Relaxed structures from a DFT study of Hf(CH3O)(MeCp)2(CH3)(NH2) adsorbed on Hf/N-terminated HfN(100)

They can include metastable forms and reference structures, such as a clean host or a free molecule. Learned potentials proposed many of the starting structures, and made any amorphous part.

A slab (C14H22Hf61N61O), relaxed in rev-vdW-DF2 with the first 60 atoms held:
159
Lattice="13.205 0 0 -6.2141 11.6514 0 0 0 27.5" pbc="T T F"
N 0.01 0 6
Hf 8.166 0.388 6
N 3.117 0.777 6
Hf 11.273 1.165 6
N 6.224 1.554 6
Hf 1.175 1.942 6
N 9.331 2.33 6
Hf 4.282 2.719 6
N -0.767 3.107 6
Hf 7.389 3.495 6
N 2.34 3.884 6
Hf 10.496 4.272 6
N 5.447 4.661 6
Hf 0.398 5.049 6
N 8.554 5.437 6
Hf 3.505 5.826 6
N -1.544 6.214 6
Hf 6.613 6.603 6
N 1.563 6.991 6
Hf -3.485 7.379 6
N 4.671 7.768 6
Hf -0.378 8.156 6
N 7.778 8.544 6
Hf 2.729 8.933 6
N -2.32 9.321 6
Hf 5.836 9.71 6
N 0.787 10.098 6
Hf -4.262 10.486 6
N 3.894 10.875 6
Hf -1.155 11.263 6
Hf 0.01 0 8.265
N 8.166 0.388 8.265
Hf 3.117 0.777 8.265
N 11.273 1.165 8.265
Hf 6.224 1.554 8.265
N 1.175 1.942 8.265
Hf 9.331 2.33 8.265
N 4.282 2.719 8.265
Hf -0.767 3.107 8.265
N 7.389 3.495 8.265
Hf 2.34 3.884 8.265
N 10.496 4.272 8.265
Hf 5.447 4.661 8.265
N 0.398 5.049 8.265
Hf 8.554 5.437 8.265
N 3.505 5.826 8.265
Hf -1.544 6.214 8.265
N 6.613 6.603 8.265
Hf 1.563 6.991 8.265
N -3.485 7.379 8.265
Hf 4.671 7.768 8.265
N -0.378 8.156 8.265
Hf 7.778 8.544 8.265
N 2.729 8.933 8.265
Hf -2.32 9.321 8.265
N 5.836 9.71 8.265
Hf 0.787 10.098 8.265
N -4.262 10.486 8.265
Hf 3.894 10.875 8.265
N -1.155 11.263 8.265
Hf 8.15 0.388 10.524
Hf 11.273 1.166 10.532
Hf 1.187 1.935 10.536
Hf 4.281 2.697 10.537
Hf 7.377 3.482 10.535
Hf 10.496 4.272 10.524
Hf 0.398 5.048 10.53
Hf 3.506 5.824 10.53
Hf 6.615 6.6 10.527
Hf -3.481 7.39 10.534
Hf -0.382 8.17 10.532
Hf 2.726 8.936 10.519
Hf 5.835 9.712 10.532
N 0.783 10.101 10.531
Hf -4.246 10.499 10.54
N 0.014 -0.001 10.576
N 3.121 0.775 10.582
N 6.22 1.548 10.581
N 9.325 2.328 10.568
N -0.763 3.105 10.573
N 2.344 3.88 10.575
N 5.443 4.653 10.566
N 8.553 5.434 10.574
N -1.542 6.219 10.567
N 1.562 6.992 10.573
N 4.671 7.768 10.566
N 7.78 8.552 10.572
N -2.316 9.329 10.562
N 3.89 10.877 10.575
Hf -1.157 11.269 10.563
Hf 13.197 0.001 12.724
Hf 9.342 2.336 12.712
Hf -0.769 3.109 12.727
Hf 2.33 3.9 12.721
Hf 5.448 4.667 12.713
Hf 8.555 5.442 12.72
Hf -1.544 6.204 12.714
Hf 1.567 6.999 12.731
Hf 4.669 7.768 12.716
Hf 7.77 8.54 12.72
Hf 0.839 10.071 12.722
Hf 3.883 10.868 12.737
N 8.171 0.402 12.781
Hf 6.228 1.546 12.829
N 4.278 2.733 12.829
N 7.39 3.498 12.837
N -3.492 7.372 12.845
N -0.375 8.144 12.809
N 2.748 8.921 12.805
Hf -2.324 9.306 12.762
N -4.281 10.489 12.831
Hf 3.104 0.785 12.857
N 11.266 1.167 12.865
N 1.167 1.947 12.85
N 10.497 4.273 12.854
N 0.395 5.053 12.861
N 3.505 5.83 12.856
N 6.614 6.601 12.857
N 5.83 9.708 12.863
N -1.152 11.259 12.879
H -0.015 10.409 14.632
H -1.629 8.87 14.939
H -3.171 9.871 14.853
O 6.021 1.49 15.109
N 3.227 0.814 15.208
H 5.451 3.492 15.277
H 8.408 0.267 15.399
H 3.173 1.818 15.431
C 0.786 10.149 15.353
H 7.205 3.171 15.466
C -2.286 9.598 15.472
H 2.346 0.417 15.557
C 2.029 10.858 15.582
C 6.199 2.783 15.694
H 0.259 7.988 15.746
C 0.998 8.787 15.786
Hf -1.19 11.533 16.08
H 5.073 9.673 16.189
C 2.926 9.979 16.19
C 2.285 8.703 16.304
H -2.72 8.983 16.275
H 4.567 11.359 16.432
H 2.737 7.81 16.738
C 4.31 10.314 16.664
H 6.057 2.763 16.782
H 4.413 10.179 17.754
H -1.11 8.24 17.999
H 6.888 1.321 18.111
C 6.041 0.644 18.194
C 4.664 1 18.223
H 4.25 2.005 18.186
H 0.837 10.299 18.214
C -0.083 10.882 18.258
C -2.301 11.443 18.313
H -2.788 8.697 18.404
C -1.395 10.348 18.363
H -3.386 11.367 18.354
C -1.731 8.912 18.61
H -1.545 8.664 19.667

A slab (C14H22Hf61N61O), relaxed in rev-vdW-DF2 with the first 60 atoms held:
159
Lattice="13.205 0 0 -6.2141 11.6514 0 0 0 27.5" pbc="T T F"
N 0.01 0 6
Hf 8.166 0.388 6
N 3.117 0.777 6
Hf 11.273 1.165 6
N 6.224 1.554 6
Hf 1.175 1.942 6
N 9.331 2.33 6
Hf 4.282 2.719 6
N -0.767 3.107 6
Hf 7.389 3.495 6
N 2.34 3.884 6
Hf 10.496 4.272 6
N 5.447 4.661 6
Hf 0.398 5.049 6
N 8.554 5.437 6
Hf 3.505 5.826 6
N -1.544 6.214 6
Hf 6.613 6.603 6
N 1.563 6.991 6
Hf -3.485 7.379 6
N 4.671 7.768 6
Hf -0.378 8.156 6
N 7.778 8.544 6
Hf 2.729 8.933 6
N -2.32 9.321 6
Hf 5.836 9.71 6
N 0.787 10.098 6
Hf -4.262 10.486 6
N 3.894 10.875 6
Hf -1.155 11.263 6
Hf 0.01 0 8.265
N 8.166 0.388 8.265
Hf 3.117 0.777 8.265
N 11.273 1.165 8.265
Hf 6.224 1.554 8.265
N 1.175 1.942 8.265
Hf 9.331 2.33 8.265
N 4.282 2.719 8.265
Hf -0.767 3.107 8.265
N 7.389 3.495 8.265
Hf 2.34 3.884 8.265
N 10.496 4.272 8.265
Hf 5.447 4.661 8.265
N 0.398 5.049 8.265
Hf 8.554 5.437 8.265
N 3.505 5.826 8.265
Hf -1.544 6.214 8.265
N 6.613 6.603 8.265
Hf 1.563 6.991 8.265
N -3.485 7.379 8.265
Hf 4.671 7.768 8.265
N -0.378 8.156 8.265
Hf 7.778 8.544 8.265
N 2.729 8.933 8.265
Hf -2.32 9.321 8.265
N 5.836 9.71 8.265
Hf 0.787 10.098 8.265
N -4.262 10.486 8.265
Hf 3.894 10.875 8.265
N -1.155 11.263 8.265
Hf 8.166 0.399 10.518
Hf 11.271 1.18 10.542
Hf 1.169 1.946 10.537
Hf 4.288 2.716 10.534
Hf 7.403 3.502 10.535
Hf 0.376 5.046 10.54
Hf 3.504 5.827 10.527
Hf 6.626 6.598 10.534
Hf -3.478 7.36 10.529
Hf -0.387 8.14 10.525
Hf 2.73 8.927 10.524
Hf 5.838 9.708 10.525
Hf -4.261 10.49 10.528
Hf -1.152 11.271 10.534
N 0.006 0.003 10.569
N 3.116 0.781 10.57
N 6.23 1.561 10.561
N 9.334 2.338 10.581
N -0.773 3.108 10.57
N 2.336 3.886 10.575
Hf 10.492 4.278 10.554
N 5.453 4.661 10.566
N 8.556 5.436 10.592
N -1.549 6.209 10.551
N 1.558 6.984 10.57
N 4.677 7.764 10.567
N 7.786 8.541 10.574
N -2.322 9.317 10.572
N 0.787 10.094 10.573
N 3.891 10.879 10.564
Hf 3.122 0.781 12.723
Hf 6.232 1.56 12.733
Hf 2.345 3.884 12.723
Hf 5.442 4.663 12.711
Hf 1.573 6.99 12.719
Hf 4.669 7.768 12.718
Hf 7.776 8.558 12.718
Hf -2.321 9.337 12.716
Hf 0.787 10.09 12.714
Hf 3.901 10.855 12.705
Hf -6.202 11.648 12.721
N 8.171 0.361 12.775
N 11.264 1.148 12.847
Hf 9.3 2.309 12.784
Hf -0.767 3.1 12.766
N 7.383 3.511 12.812
N 0.407 5.05 12.845
Hf 8.563 5.438 12.844
Hf -1.544 6.211 12.809
N 6.614 6.606 12.835
N -3.49 7.399 12.814
N -0.377 8.162 12.829
N 1.178 1.94 12.858
N 4.287 2.722 12.866
N 10.485 4.259 12.855
N 3.507 5.827 12.855
N 2.728 8.928 12.852
N 5.837 9.707 12.857
N -4.26 10.492 12.854
N -1.149 11.262 12.861
H 6.972 0.847 14.906
H 11.567 2.705 14.934
H 9.642 1.078 15.055
H -0.333 3.987 15.117
N -1.707 6.281 15.075
O 8.708 5.467 15.156
H -2.11 7.216 15.234
H 6.659 5.169 15.437
H -0.74 6.352 15.414
C 7.511 1.623 15.468
C 8.913 1.765 15.501
H 7.199 6.875 15.473
C -1.144 3.426 15.626
C 7.467 5.846 15.768
H 5.019 3.334 16.049
Hf 10.362 4.828 16.27
H -0.653 2.788 16.379
C 6.931 2.408 16.498
H 4.911 1.651 16.573
C 9.23 2.629 16.613
C 5.465 2.59 16.736
H 7.525 5.78 16.863
H -2.414 8.555 17.034
H 10.153 2.451 17.18
C 7.98 2.973 17.228
H -4.135 8.116 17.172
H -0.563 6.649 17.648
C -3.16 8.071 17.682
H 5.263 2.93 17.763
C -1.452 6.12 17.985
C -2.765 6.667 18.026
H 7.843 3.57 18.129
C -1.494 4.781 18.443
H -0.648 4.104 18.517
C 9.586 5.642 18.517
H -3.24 8.685 18.593
H 8.52 5.747 18.706
C 10.367 4.483 18.776
H 9.996 3.541 19.169

A slab (C14H22Hf61N61O), relaxed in rev-vdW-DF2 with the first 60 atoms held:
159
Lattice="13.205 0 0 -6.2141 11.6514 0 0 0 27.5" pbc="T T F"
N 0.01 0 6
Hf 8.166 0.388 6
N 3.117 0.777 6
Hf 11.273 1.165 6
N 6.224 1.554 6
Hf 1.175 1.942 6
N 9.331 2.33 6
Hf 4.282 2.719 6
N -0.767 3.107 6
Hf 7.389 3.495 6
N 2.34 3.884 6
Hf 10.496 4.272 6
N 5.447 4.661 6
Hf 0.398 5.049 6
N 8.554 5.437 6
Hf 3.505 5.826 6
N -1.544 6.214 6
Hf 6.613 6.603 6
N 1.563 6.991 6
Hf -3.485 7.379 6
N 4.671 7.768 6
Hf -0.378 8.156 6
N 7.778 8.544 6
Hf 2.729 8.933 6
N -2.32 9.321 6
Hf 5.836 9.71 6
N 0.787 10.098 6
Hf -4.262 10.486 6
N 3.894 10.875 6
Hf -1.155 11.263 6
Hf 0.01 0 8.265
N 8.166 0.388 8.265
Hf 3.117 0.777 8.265
N 11.273 1.165 8.265
Hf 6.224 1.554 8.265
N 1.175 1.942 8.265
Hf 9.331 2.33 8.265
N 4.282 2.719 8.265
Hf -0.767 3.107 8.265
N 7.389 3.495 8.265
Hf 2.34 3.884 8.265
N 10.496 4.272 8.265
Hf 5.447 4.661 8.265
N 0.398 5.049 8.265
Hf 8.554 5.437 8.265
N 3.505 5.826 8.265
Hf -1.544 6.214 8.265
N 6.613 6.603 8.265
Hf 1.563 6.991 8.265
N -3.485 7.379 8.265
Hf 4.671 7.768 8.265
N -0.378 8.156 8.265
Hf 7.778 8.544 8.265
N 2.729 8.933 8.265
Hf -2.32 9.321 8.265
N 5.836 9.71 8.265
Hf 0.787 10.098 8.265
N -4.262 10.486 8.265
Hf 3.894 10.875 8.265
N -1.155 11.263 8.265
Hf 8.164 0.382 10.522
Hf 11.271 1.163 10.532
Hf 1.171 1.942 10.53
Hf 4.284 2.72 10.531
Hf 7.389 3.496 10.527
Hf 10.507 4.289 10.534
Hf 0.388 5.068 10.536
Hf 3.492 5.828 10.535
Hf 6.615 6.598 10.527
Hf -3.464 7.378 10.54
Hf 2.716 8.926 10.523
Hf 5.834 9.712 10.531
N 0.784 10.09 10.533
Hf -4.257 10.479 10.533
Hf -1.153 11.25 10.531
N 3.119 0.774 10.567
N 6.224 1.55 10.573
N 9.334 2.336 10.575
N -0.767 3.113 10.575
N 2.333 3.886 10.564
N 5.444 4.662 10.571
N 8.561 5.439 10.574
N -1.538 6.22 10.582
N 1.56 6.994 10.582
N 4.666 7.767 10.57
Hf -0.377 8.15 10.561
N 7.781 8.54 10.571
N -2.314 9.319 10.561
N 3.89 10.87 10.576
N -6.203 11.649 10.569
Hf 3.111 0.784 12.713
Hf 6.229 1.552 12.731
Hf 9.329 2.329 12.722
Hf -0.765 3.089 12.722
Hf 2.342 3.877 12.711
Hf 5.448 4.654 12.722
Hf 8.543 5.435 12.723
Hf 4.683 7.766 12.712
Hf 7.771 8.542 12.719
Hf 0.819 10.15 12.724
Hf 3.884 10.877 12.74
Hf -6.208 11.645 12.723
N 8.178 0.41 12.806
N 10.494 4.266 12.847
N 0.402 5.035 12.829
N 3.507 5.823 12.839
Hf 1.566 6.997 12.828
N -3.498 7.37 12.837
N 2.739 8.923 12.775
Hf -2.332 9.332 12.759
N -4.27 10.489 12.847
N -1.158 11.276 12.809
N 11.269 1.162 12.864
N 1.173 1.936 12.854
N 4.282 2.716 12.865
N 7.39 3.494 12.857
Hf -1.548 6.204 12.856
N 6.611 6.599 12.853
N -0.376 8.161 12.868
N 5.831 9.706 12.867
H 0.284 9.388 14.628
H -2.793 8.432 14.884
H -1.853 10.014 14.917
O 1.361 6.946 15.115
H 1.723 4.892 15.24
N -1.415 6.226 15.213
H -0.994 5.31 15.425
H 2.935 9.161 15.383
C 0.84 10.011 15.359
H 3.161 5.947 15.464
C -2.127 9.093 15.483
H -2.381 6.159 15.561
C 2.275 10.005 15.574
C 2.084 5.848 15.679
C 0.367 11.311 15.779
H -0.669 11.646 15.755
Hf -0.265 7.877 16.111
H 10.57 0.881 16.184
C 2.634 11.212 16.172
C 7.667 0.363 16.288
H -2.788 9.482 16.275
H 4.743 10.811 16.394
C 4.007 11.591 16.644
H 7.628 1.365 16.717
H 1.937 5.783 16.764
H 3.022 8.251 17.604
H 10.251 0.088 17.737
H 0.325 5.693 18.326
H -2.163 6.73 18.305
C 0.081 6.754 18.302
C -1.236 7.299 18.302
C 1.017 7.828 18.311
C -1.115 8.712 18.314
C 0.265 9.036 18.29
H -1.932 9.426 18.316
H 0.686 10.04 18.251
C 2.51 7.746 18.436
H 2.861 6.707 18.485
H 2.831 8.246 19.363

A slab (C14H22Hf61N61O), relaxed in rev-vdW-DF2 with the first 60 atoms held:
159
Lattice="13.205 0 0 -6.2141 11.6514 0 0 0 27.5" pbc="T T F"
N 0.01 0 6
Hf 8.166 0.388 6
N 3.117 0.777 6
Hf 11.273 1.165 6
N 6.224 1.554 6
Hf 1.175 1.942 6
N 9.331 2.33 6
Hf 4.282 2.719 6
N -0.767 3.107 6
Hf 7.389 3.495 6
N 2.34 3.884 6
Hf 10.496 4.272 6
N 5.447 4.661 6
Hf 0.398 5.049 6
N 8.554 5.437 6
Hf 3.505 5.826 6
N -1.544 6.214 6
Hf 6.613 6.603 6
N 1.563 6.991 6
Hf -3.485 7.379 6
N 4.671 7.768 6
Hf -0.378 8.156 6
N 7.778 8.544 6
Hf 2.729 8.933 6
N -2.32 9.321 6
Hf 5.836 9.71 6
N 0.787 10.098 6
Hf -4.262 10.486 6
N 3.894 10.875 6
Hf -1.155 11.263 6
Hf 0.01 0 8.265
N 8.166 0.388 8.265
Hf 3.117 0.777 8.265
N 11.273 1.165 8.265
Hf 6.224 1.554 8.265
N 1.175 1.942 8.265
Hf 9.331 2.33 8.265
N 4.282 2.719 8.265
Hf -0.767 3.107 8.265
N 7.389 3.495 8.265
Hf 2.34 3.884 8.265
N 10.496 4.272 8.265
Hf 5.447 4.661 8.265
N 0.398 5.049 8.265
Hf 8.554 5.437 8.265
N 3.505 5.826 8.265
Hf -1.544 6.214 8.265
N 6.613 6.603 8.265
Hf 1.563 6.991 8.265
N -3.485 7.379 8.265
Hf 4.671 7.768 8.265
N -0.378 8.156 8.265
Hf 7.778 8.544 8.265
N 2.729 8.933 8.265
Hf -2.32 9.321 8.265
N 5.836 9.71 8.265
Hf 0.787 10.098 8.265
N -4.262 10.486 8.265
Hf 3.894 10.875 8.265
N -1.155 11.263 8.265
Hf 8.166 0.384 10.522
Hf 11.276 1.163 10.524
Hf 1.178 1.934 10.527
Hf 4.284 2.725 10.533
Hf 7.385 3.521 10.528
Hf 10.472 4.281 10.53
Hf 0.394 5.042 10.525
Hf 3.526 5.827 10.519
Hf -3.507 7.392 10.53
Hf -0.401 8.165 10.519
Hf 2.742 8.919 10.528
Hf 5.848 9.682 10.517
Hf -4.255 10.459 10.535
Hf -1.174 11.245 10.515
N 3.117 0.77 10.572
N 6.222 1.549 10.57
N 9.324 2.333 10.565
N -0.776 3.108 10.566
N 2.342 3.885 10.556
N 5.453 4.668 10.583
N 8.559 5.446 10.578
N -1.555 6.217 10.577
N 1.558 6.989 10.565
N 4.674 7.765 10.568
N 7.778 8.546 10.576
N -2.326 9.314 10.602
N 0.785 10.092 10.563
N 3.902 10.865 10.561
N -6.202 11.633 10.568
Hf 6.618 6.598 10.657
Hf 0.003 0.016 12.703
Hf 3.108 0.775 12.734
Hf 6.241 1.534 12.702
Hf 9.336 2.312 12.707
Hf -0.772 3.1 12.714
Hf 2.308 3.873 12.697
Hf -1.538 6.209 12.713
Hf 1.55 6.979 12.699
Hf 0.799 10.092 12.699
Hf 3.889 10.884 12.699
N 4.268 2.685 12.831
N 7.395 3.451 12.818
N 10.511 4.26 12.826
Hf 5.411 4.612 12.814
N 3.462 5.804 12.798
N -3.473 7.39 12.783
Hf 4.629 7.767 12.842
N -0.37 8.148 12.815
N 2.713 8.936 12.843
N 5.831 9.726 12.794
N -4.261 10.489 12.816
N -1.149 11.272 12.771
N 8.166 0.381 12.855
N 11.271 1.158 12.863
N 1.165 1.934 12.859
N 0.39 5.046 12.859
Hf 8.553 5.402 12.877
N 6.613 6.613 12.89
Hf 7.787 8.554 12.902
Hf -2.301 9.322 12.892
H 2.401 0.423 15.042
H 4.539 3.704 14.992
H 9.793 6.11 15.03
O 4.886 7.837 14.959
H -0.787 10.03 14.974
Hf 6.502 6.402 15.095
N 7.642 8.341 15.13
C 8.841 5.59 15.245
H 4.177 0.753 15.264
H 2.856 6.301 15.29
C -1.747 9.615 15.31
H 9.075 4.553 15.536
H 5.024 9.831 15.542
H 8.569 8.329 15.581
H 7.147 9.117 15.579
C 3.288 0.27 15.713
C 5.079 4.387 15.66
H -1.141 7.486 15.752
C 4.513 8.888 15.828
H 3.423 9.057 15.771
H 7.077 3.384 15.857
C -1.811 8.323 15.956
C -2.685 10.473 16.001
C 6.377 4.138 16.211
H 8.548 6.084 16.194
C 3.057 5.905 16.3
C 4.468 5.429 16.426
H 2.351 5.077 16.48
H 3.043 0.846 16.619
C -2.794 8.379 16.938
H 4.785 8.651 16.871
H 2.834 6.696 17.03
C -3.329 9.705 16.965
C 6.583 5.05 17.27
C 5.419 5.859 17.389
H -3.102 7.558 17.585
H -4.127 10.053 17.625
H 7.471 5.119 17.892
H 5.253 6.629 18.14
